Relaxed point defects in HfBa2Cu2Te5 (C2/m)

Each is one defect in a periodic cell, named by the atoms that it adds and removes. Nearby atoms may have rearranged, and its site needn't be the most stable one. Unless it was free, the lattice is the bulk crystal's, which may come from another functional.

One Cu vacancy (Ba10Cu9Hf5Te25), relaxed in r2SCAN:
49
Lattice="-4.4052 0 9.3081 -7.476 10.9702 -0.0148 -7.476 -10.9702 -0.0148" pbc="T T T"
Hf -7.475 -6.588 -0.004
Hf -7.48 -2.192 0.029
Hf -0.01 0 0.016
Hf -7.48 2.192 0.029
Hf -7.475 6.588 -0.004
Te -9.437 -4.422 0.46
Te -1.968 -2.185 0.477
Te -9.39 0 0.485
Te -1.968 2.185 0.477
Te -9.437 4.422 0.46
Cu -7.999 -8.813 2.596
Cu -7.963 -4.438 2.593
Cu -7.963 4.438 2.593
Cu -7.999 8.813 2.596
Ba -11.441 -6.61 2.734
Ba -11.292 -2.18 2.699
Te -14.058 0 2.749
Ba -11.292 2.18 2.699
Ba -11.441 6.61 2.734
Te -6.602 -6.632 2.771
Te -6.699 -2.196 2.77
Ba -3.994 0 2.773
Te -6.699 2.196 2.77
Te -6.602 6.632 2.771
Te -9.67 -8.799 4.634
Te -9.678 -4.426 4.623
Te -9.639 0 4.626
Te -9.678 4.426 4.623
Te -9.67 8.799 4.634
Te -12.745 -6.599 6.514
Ba -7.967 -6.595 6.547
Te -12.716 -2.196 6.528
Ba -8.015 -2.191 6.537
Te -5.273 0 6.534
Te -12.716 2.196 6.528
Ba -8.015 2.191 6.537
Te -12.745 6.599 6.514
Ba -7.967 6.595 6.547
Cu -11.363 -4.41 6.647
Ba -15.416 0 6.592
Cu -11.292 0 6.585
Cu -11.363 4.41 6.647
Cu -11.355 -8.788 6.656
Cu -11.355 8.788 6.656
Te -9.925 -4.404 8.807
Te -17.403 -2.191 8.8
Te -9.936 0 8.83
Te -17.403 2.191 8.8
Te -9.925 4.404 8.807
